Relaxed structures: amorphous Ta59Y35Si6 oxide

A learned potential made each cell by melting and quenching, and DFT then relaxed it at 0 K.

A cell of the glass, with its volume free (O68Si2Ta19Y11), relaxed in r2SCAN+rVV10:
100
Lattice="10.963 0 0 0 10.963 0 0 0 10.963" pbc="T T T"
O 10.385 6.256 0.014
Ta 9.253 2.873 0.077
O 4.512 6.564 0.182
O 9.307 8.888 0.325
O 7.153 2.373 0.389
O 3.43 10.077 0.505
O 1.118 8.268 0.687
O 2.027 1.118 0.783
Y 5.194 8.746 0.849
O 5.043 1.307 1.036
Ta 9.688 10.627 0.966
Ta 5.135 3.272 1.052
O 2.18 5.653 1.087
Y 1.699 3.282 1.241
Ta 0.573 6.731 1.436
Ta 8.205 7.187 1.373
O 8.912 3.962 1.539
Si 3.729 6.092 1.511
O 10.32 1.817 1.573
O 8.122 0.026 1.778
O 7.1 8.502 1.931
Ta 3.448 0.44 2.052
O 4.323 4.73 2.122
O 7.265 5.894 2.233
O 3.874 7.376 2.478
O 10.724 10.275 2.531
O 9.882 6.935 2.551
O 4.872 10.311 2.637
O 3.338 2.385 2.713
O 0.361 4.406 2.691
O 5.777 2.91 2.964
Y 6.638 0.802 3.112
Ta 9.816 3.03 3.065
O 2.131 0.151 3.393
O 1.303 6.779 3.508
O 8.224 2.298 3.631
Y 7.08 4.489 3.857
O 9.246 4.641 4.113
Ta 0.335 10.937 4.215
O 0.017 1.977 4.272
Ta 10.769 5.83 4.27
Ta 4.176 2.951 4.497
O 4.957 4.7 4.684
Y 3.221 7.518 4.662
O 4.94 1.287 4.85
O 9.551 10.501 4.99
O 4.66 9.021 5.09
O 1.154 9.52 5.118
O 2.427 2.802 5.186
O 6.967 10.801 5.161
O 0.519 4.604 5.521
O 9.981 6.96 5.525
O 7.008 5.895 5.641
Si 8.255 10.068 5.866
O 7.098 3.37 5.975
O 7.849 8.497 5.963
Ta 5.056 10.548 5.967
Ta 0.79 2.791 6.19
O 0.785 0.8 6.373
O 4.153 6.433 6.391
O 2.341 8.164 6.642
O 3.317 0.01 6.674
O 4.453 3.399 6.652
Ta 5.446 5.098 6.671
Ta 8.425 6.798 6.709
Ta 1.738 9.914 6.965
O 9.906 2.58 7.084
O 9.136 5.06 7.295
O 8.452 10.428 7.439
Ta 8.054 3.386 7.541
O 5.759 10.116 7.579
O 1.437 3.49 7.81
O 0.067 9.72 7.846
O 6.684 6.688 7.906
Y 10.01 0.639 8.251
O 6.55 4.368 8.3
O 9.086 7.636 8.307
O 7.643 1.697 8.436
Y 3.196 7.24 8.398
O 4.321 5.272 8.646
Y 3.526 3.006 8.666
Y 7.077 8.828 8.692
Y 10.835 4.878 8.918
O 1.168 6.579 8.879
O 2.197 1.129 8.97
O 2.337 9.329 8.971
O 5.079 1.644 9.303
O 5.157 7.908 9.399
O 8.85 3.834 9.488
Y 10.878 8.24 9.589
Ta 5.888 5.991 9.677
Ta 6.651 1.099 10.006
Ta 2.058 10.802 10.242
O 0.179 10.548 10.343
O 9.067 0.961 10.395
O 6.563 10.22 10.38
O 0.143 3.394 10.584
O 7.368 6.945 10.584
O 3.54 3.373 10.93
O 6.026 4.515 10.9

A cell of the glass, with its volume free (O68Si2Ta19Y11), relaxed in r2SCAN+rVV10:
100
Lattice="11.0455 0 0 0 11.0455 0 0 0 11.0455" pbc="T T T"
O 10.336 1.249 0.219
O 4.081 3.551 0.356
O 2.237 7.756 0.433
Si 5.069 4.81 0.674
O 4.152 0.065 0.944
O 4.54 6.349 0.857
O 10.217 4.496 1.027
Y 9.811 6.673 1.158
O 8.023 2.771 1.315
O 1.583 3.079 1.363
Ta 0.781 0.84 1.474
O 9.675 8.828 1.52
Ta 3.636 1.977 1.595
O 7.054 9.904 1.6
O 5.946 4.556 2
O 5.518 1.597 2.087
Ta 2.957 7.156 2.075
O 4.161 8.77 2.19
Ta 5.319 10.271 2.201
O 2.131 5.419 2.322
O 8.031 7.003 2.409
Ta 0.288 4.025 2.524
O 10.802 2.068 2.618
O 0.42 10.536 2.614
O 2.463 0.942 2.706
Ta 6.896 2.84 2.712
Ta 8.404 8.966 2.801
O 10.861 5.969 3.012
O 3.843 3.259 3.087
O 1.653 7.968 3.25
Y 6.349 6.283 3.538
O 4.134 6.233 3.602
O 6.357 8.6 3.695
O 7.592 1.709 3.943
O 9.751 3.766 3.875
O 8.881 10.39 3.923
O 5.082 10.852 3.999
O 7.224 4.323 4.091
Ta 3.072 4.641 4.112
O 1.305 3.861 4.227
Y 1.927 10.197 4.194
O 9.724 8.014 4.297
Y 9.655 1.423 4.42
Ta 0.326 7.065 4.569
O 3.579 9.007 5.145
Ta 8.829 4.681 5.219
Ta 5.435 9.39 5.249
O 0.195 0.001 5.272
O 2.012 6.119 5.276
O 7.719 6.293 5.517
O 10.469 5.647 5.72
O 3.448 3.943 5.819
O 0.88 8.494 5.756
O 7.37 9.062 5.985
Y 9.638 9.551 5.982
O 2.612 0.664 6.238
O 5.318 7.521 6.243
O 8.82 0.634 6.424
O 0.242 2.455 6.497
O 8.651 3.39 6.49
Y 1.293 4.406 6.716
Y 2.863 7.676 6.766
Ta 0.897 0.788 6.925
O 6.312 1.797 6.857
O 5.28 10.244 6.942
Ta 7.108 7.434 6.968
Y 4.204 2.257 7.213
O 9.116 7.702 7.506
Ta 7.983 1.798 7.6
O 10.765 10.358 7.774
O 1.507 6.235 7.951
O 5.133 3.851 8.276
O 6.783 5.957 8.261
O 2.488 3.24 8.375
O 6.854 8.622 8.571
O 2.199 8.772 8.748
Ta 5.815 10.481 8.752
O 4.371 0.649 8.898
O 1.328 0.771 8.852
O 9.604 1.551 8.884
Si 6.413 4.473 8.906
O 7.261 0.55 9.034
O 7.707 3.479 8.982
O 3.914 6.901 9.043
Ta 9.329 7.996 9.374
Ta 10.663 0.108 9.638
Ta 2.094 7.001 9.61
O 0.222 3.525 9.766
O 9.328 9.776 9.89
O 10.903 7.264 10.043
Y 5.777 7.339 10.097
O 5.008 9.432 10.14
Y 2.91 10.475 10.09
Ta 1.97 3.398 10.175
O 6.11 4.995 10.464
O 2.178 5.241 10.476
O 8.195 7.08 10.508
Y 9.28 3.053 10.598
O 2.481 1.533 11.018
O 0.877 10.478 11.021

A cell of the glass, with its volume free (O68Si2Ta19Y11), relaxed in r2SCAN+rVV10:
100
Lattice="11.0845 0 0 0 11.0845 0 0 0 11.0845" pbc="T T T"
Y 3.64 7.724 0.053
O 2.431 9.689 0.104
Ta 6.987 1.938 0.434
O 10.237 7.452 0.636
O 11.062 10.185 0.637
O 6.033 3.788 0.686
O 5.181 0.874 0.948
O 2.131 1.196 0.867
Ta 6.22 5.752 1.097
O 0.993 3.769 1.218
Y 0.476 5.854 1.204
O 8.838 2.67 1.362
Ta 9.602 9.086 1.435
O 5.206 7.249 1.679
O 2.461 6.632 1.853
Y 1.556 10.464 2.306
O 8.972 10.736 2.309
O 7.111 1.469 2.426
O 7.471 5.519 2.528
O 3.441 8.851 2.693
Ta 5.223 1 2.828
O 8.408 8.202 2.799
O 10.961 8.855 2.985
O 3.512 0.166 3.083
Ta 9.369 1.536 3.053
O 11.034 0.759 3.167
O 4.751 2.697 3.241
Ta 3.769 6.868 3.185
O 4.813 5.234 3.361
O 10.267 5.886 3.384
O 10.121 3.196 3.822
Ta 8.272 6.619 3.867
Ta 3.957 9.729 4.4
O 5.627 10.884 4.375
Si 10.104 4.635 4.504
O 4.751 7.966 4.529
Y 9.407 9.865 4.49
O 2.563 6.51 4.626
O 1.981 9.5 4.57
O 8.666 0.934 4.701
Ta 4.998 3.875 4.828
Y 0.51 7.49 4.861
O 8.578 4.928 5.042
O 6.912 6.995 5.067
O 9.313 7.634 5.341
O 6.389 2.817 5.618
O 3.413 3.224 5.551
O 0.058 5.179 5.638
O 3.101 0.296 5.687
O 11.024 9.578 5.916
O 7.697 9.669 5.9
O 5.333 5.24 6.051
Y 6.918 0.62 6.187
O 3.729 9.162 6.362
Y 3.847 6.79 6.501
Ta 1.726 9.934 6.504
Ta 2.553 1.859 6.636
O 0.934 2.91 6.649
Ta 7.613 7.896 6.664
O 1.608 7.941 6.839
O 1.013 0.538 7.079
Y 7.458 4.377 7.103
O 5.797 7.979 7.392
O 9.599 3.695 7.59
Ta 0.295 4.514 7.571
O 2.086 5.512 7.575
O 8.102 6.348 7.711
O 5.67 10.803 7.83
O 8.386 0.749 7.907
O 3.554 1.835 8.12
Ta 4.601 9.336 8.238
Y 10.553 1.688 8.267
O 8.328 8.813 8.327
O 5.705 4.383 8.5
O 10.836 6.188 8.487
O 2.725 10.11 8.451
Ta 1.534 7.045 8.676
O 3.49 7.538 8.722
O 0.841 3.567 9.117
O 0.491 8.67 9.115
Ta 8.416 10.465 9.279
O 10.214 10.832 9.373
O 1.401 0.929 9.6
Y 9.089 7.01 9.818
O 5.635 2.075 10.007
Ta 4.905 3.878 10.048
O 4.835 9.485 10.091
Ta 0.995 10.211 10.08
Y 3.83 0.683 10.179
O 8.036 3.043 10.181
O 3.174 3.141 10.357
O 1.723 6.598 10.485
O 10.501 2.256 10.59
O 7.574 0.382 10.689
O 8.618 9.153 10.835
O 4.624 5.614 10.876
O 7.292 6.414 10.9
Ta 1.382 2.605 10.954
Si 9.389 3.379 11.029
O 9.827 4.914 11

A cell of the glass, with its volume free (O67Si2Ta18Y12), relaxed in r2SCAN+rVV10:
99
Lattice="11.0517 0 0 0 11.0517 0 0 0 11.0517" pbc="T T T"
Si 1.725 8.398 0.174
O 7.046 5.681 0.285
O 0.062 8.586 0.264
O 2.516 7.046 0.439
Ta 0.265 4.606 0.824
O 5.374 7.398 1.029
O 2.37 9.642 1.039
Ta 3.802 0.086 1.096
O 10.151 5.976 1.228
O 7.996 9.296 1.339
O 2.067 4.386 1.434
O 9.105 1.333 1.563
O 4.418 1.786 1.62
Ta 0.101 0.978 1.891
O 8.146 3.889 1.908
O 4.575 4.423 1.912
O 10.798 3.158 1.999
O 1.833 1.515 2.093
Y 9.818 8.044 2.1
Ta 6.531 8.553 2.096
O 5.117 9.972 2.15
Y 6.556 5.238 2.381
Y 3.387 6.333 2.413
O 1.047 7.633 2.594
O 0.145 10.21 2.553
O 7.757 7.176 2.784
Ta 8.999 2.715 2.97
Y 3.193 3.013 3.174
Ta 1.683 9.205 3.319
O 3.011 10.795 3.372
O 3.445 8.352 3.581
O 5.315 6.444 3.685
O 10.437 1.412 3.787
O 6.338 9.018 4.049
Ta 4.591 9.939 4.146
O 5.446 0.587 4.293
O 7.661 2.256 4.281
O 3.023 5.074 4.312
O 9.652 8.163 4.421
O 9.748 3.943 4.506
O 1.52 3.07 4.697
O 4.773 3.109 4.882
O 7.292 5.102 5.006
O 0.787 6.125 5.051
Y 7.56 7.441 5.126
O 1.078 8.913 5.073
Ta 6.112 1.934 5.4
Ta 11.023 2.057 5.524
Y 4.998 5.256 5.455
Ta 10.749 7.449 5.761
Ta 1.833 4.717 5.88
O 4.034 9.77 5.969
O 0.65 0.486 6.058
Ta 8.692 4.269 6.111
O 9.301 6.233 6.171
O 9.34 2.395 6.381
O 5.692 7.164 6.39
O 5.79 1.078 6.944
O 0.807 3.3 6.89
O 3.361 4.966 6.95
O 6.871 3.529 6.992
Y 1.719 9.927 7.037
O 7.905 8.946 7.05
O 2.778 7.857 7.163
Ta 4.583 8.331 7.282
O 10.982 8.428 7.397
O 0.949 5.547 7.589
O 9.493 4.47 7.961
O 2.747 0.565 8.121
O 5.495 9.732 8.193
O 10.784 1.994 8.739
Si 6.542 3.647 8.656
Ta 0.23 3.984 8.699
Ta 7.431 9.539 8.723
O 0.548 10.525 8.85
Y 4.891 0.719 8.904
O 6.557 5.308 8.857
Y 2.552 6.349 8.994
O 4.5 7.492 9.005
O 7.215 0.348 9.232
O 5.182 2.934 9.205
Ta 1.386 1.118 9.389
O 1.9 3.111 9.414
O 9.642 7.183 9.414
Ta 10.641 8.709 9.354
O 7.774 3.149 9.583
O 1.669 8.395 9.557
O 9.2 9.925 9.595
O 6.93 8.019 9.758
Y 8.685 5.291 10.038
Y 9.018 1.382 10.134
O 0.813 5.332 10.088
O 4.204 5.352 10.273
Ta 5.697 6.539 10.271
O 10.203 3.671 10.516
O 2.884 1.139 10.68
O 4.898 10.627 10.797
O 0.168 0.84 11.046
Y 3.737 3.377 11.046

A cell of the glass, with its volume free (O68Si2Ta19Y11), relaxed in r2SCAN+rVV10:
100
Lattice="10.9303 0 0 0 10.9303 0 0 0 10.9303" pbc="T T T"
Ta 0.503 1.873 0.078
O 0.673 10.879 0.056
O 9.513 2.042 0.221
Y 2.472 9.241 0.17
Ta 4.02 6.48 0.346
O 7.626 8.435 0.548
O 0.015 8.515 0.513
Ta 0.294 5.137 0.817
O 1.233 3.484 1.143
O 6.603 4.02 1.113
Y 7.962 6.213 1.076
O 4.24 1.902 1.34
O 9.602 4.622 1.613
O 4.035 5.012 1.632
O 3.433 7.782 1.632
O 5.534 9.549 1.556
O 5.814 6.682 1.759
O 6.785 1.173 1.956
O 0.354 1.356 2.189
Y 8.351 2.77 2.167
Y 0.031 10.051 2.243
O 2.401 10.021 2.265
O 1.02 6.038 2.366
Ta 7.372 9.031 2.355
O 8.775 10.202 2.555
Ta 5.304 1.672 2.909
Y 2.585 3.963 2.928
O 8.265 7.458 2.94
Ta 4.06 9.322 2.866
Ta 5.647 5.173 2.953
O 7.514 4.957 3.181
O 4.718 3.516 3.482
O 4.509 0.12 3.587
O 0.44 3.733 3.611
O 0.412 8.401 3.712
O 6.024 8.868 3.868
Ta 0.383 2.008 4.048
O 6.847 2.463 4.018
O 9.351 2.013 4.165
O 2.41 2.078 4.242
Ta 1.098 6.562 4.249
O 3.555 8.265 4.371
O 5.412 6.188 4.505
O 2.525 5.444 4.552
O 0.201 10.877 4.695
O 10.494 5.9 4.943
Y 8.355 6.255 4.889
Ta 5.231 7.957 5.435
Ta 7.924 2.016 5.485
Ta 0.035 9.153 5.507
O 7.045 0.347 5.598
O 4.681 1.648 5.742
O 9.298 8.44 5.68
O 8.041 4.049 5.783
O 0.642 2.361 6.049
O 1.343 7.81 5.99
O 6.969 7.615 6.059
Ta 2.892 2.039 6.153
O 4.88 9.695 6.394
O 9.271 1.228 6.839
Ta 5.631 0.367 6.968
O 2.109 0.558 7.022
O 4.47 7.211 7.111
O 2.91 3.519 7.209
Ta 0.163 0.954 7.29
O 7.023 2.324 7.337
O 10.842 9.952 7.331
Ta 7.62 4.244 7.646
O 8.645 6.005 7.57
O 6.047 5.268 7.722
Y 8.142 8.552 7.671
Y 2.404 7.431 7.89
O 1.023 5.744 8.064
O 6.863 10.475 8.227
O 4.496 1.169 8.31
O 9.406 3.805 8.305
Si 5.328 6.543 8.458
Ta 10.222 5.528 8.737
O 10.034 7.708 8.717
O 6.402 7.752 8.778
O 10.919 1.527 9.029
O 3.856 5.978 9.075
O 1.549 8.964 9.135
Y 2.497 4.164 9.229
Y 8.252 1.399 9.252
O 9.106 10.23 9.499
O 7.272 3.66 9.578
Ta 10.647 9.183 9.732
O 0.341 4.136 9.952
O 2.346 2.079 10.147
O 4.63 3.522 10.078
O 4.215 8.114 10.185
O 6.235 1.073 10.314
Ta 4.369 1.486 10.299
O 5.885 5.803 10.337
Y 5.96 9.523 10.255
Si 6.05 4.163 10.513
O 3.938 10.629 10.532
O 9.847 6.063 10.551
O 2.16 5.963 10.901

A cell of the glass, with its volume free (O68Si2Ta19Y11), relaxed in r2SCAN+rVV10:
100
Lattice="11.0187 0 0 0 11.0187 0 0 0 11.0187" pbc="T T T"
O 7.198 8.25 0.01
O 6.054 4.499 0.446
O 4.281 9.803 0.748
O 2.621 0.781 0.793
O 9.5 8.764 0.762
O 8.922 5.934 0.869
Ta 7.858 4.052 1.316
O 4.829 6.96 1.284
Ta 8.278 10.044 1.344
Ta 4.432 0.901 1.504
Y 0.116 5.488 1.5
O 1.242 8.756 1.524
Ta 3.299 8.498 1.684
O 4.324 2.687 1.819
O 6.415 10.641 1.819
O 7.55 2.445 2.091
O 9.643 3.946 2.202
Y 4.533 4.835 2.206
O 9.457 0.101 2.306
O 2.554 6.634 2.278
O 7.558 8.555 2.74
O 6.755 5.026 2.816
O 1.819 4.281 2.869
O 2.795 9.934 2.915
Y 0.671 10.443 2.852
O 0.586 1.651 3.183
O 4.726 8.545 3.228
Y 9.397 2.078 3.41
O 5.056 0.427 3.669
O 10.413 8.799 3.658
Ta 6.117 9.725 3.663
O 0.158 6.144 3.77
Ta 2.152 6.095 4.061
O 3.271 2.114 4.209
Ta 1.578 2.861 4.239
O 4.132 5.698 4.21
O 8.577 6.19 4.208
Ta 8.841 8.223 4.233
O 5.484 3.485 4.576
Ta 7.112 4.689 4.652
O 7.893 9.878 4.715
O 8.063 3.132 4.812
O 10.73 3.673 4.81
O 2.193 7.617 5.043
Y 3.296 9.451 5.061
O 1.279 10.499 5.058
Ta 10.152 5.371 5.24
Ta 4.878 1.693 5.352
O 2.26 4.562 5.384
O 5.556 9.465 5.459
O 9.825 1.094 5.604
O 6.535 1.191 5.958
O 1.352 2.059 6.004
Ta 4.181 4.699 5.964
O 6.107 5.447 6.09
O 9.043 8.009 6.122
O 3.843 0.377 6.435
Ta 0.403 0.479 6.379
O 8.569 4.966 6.379
O 0.058 6.276 6.526
O 4.36 2.989 6.807
Y 7.327 9.649 6.895
Y 8.296 2.209 6.958
O 10.727 9.722 7.2
O 3.74 5.83 7.265
O 3.44 9.04 7.302
O 6.849 7.434 7.593
Ta 10.458 7.865 7.659
Si 4.093 10.439 7.759
O 8.404 0.303 7.9
Ta 7.506 5.756 7.877
O 9.993 2.996 8.189
O 5.664 10.425 8.151
O 0.874 0.732 8.28
O 6.717 3.993 8.296
O 1.023 7.699 8.532
O 9.331 6.322 8.602
Y 3.159 7.327 8.674
O 9.283 8.675 9.057
O 3.377 10.887 9.149
Y 9.949 10.763 9.311
O 2.872 2.515 9.65
Y 5.031 3.402 9.683
O 4.992 8.132 9.654
O 4.389 5.557 9.807
Ta 1.996 0.953 9.946
O 7.342 6.085 9.855
Ta 10.286 3.156 9.988
O 0.782 9.902 10.283
Y 5.914 10.112 10.296
Ta 8.91 7.284 10.536
O 0.047 1.52 10.552
O 8.542 3.338 10.646
O 0.388 4.441 10.632
Ta 5.653 6.709 10.64
O 8.094 10.871 10.706
O 10.982 7.168 10.837
O 2.57 7.879 10.804
O 5.293 1.229 10.887
Si 1.018 8.439 10.935
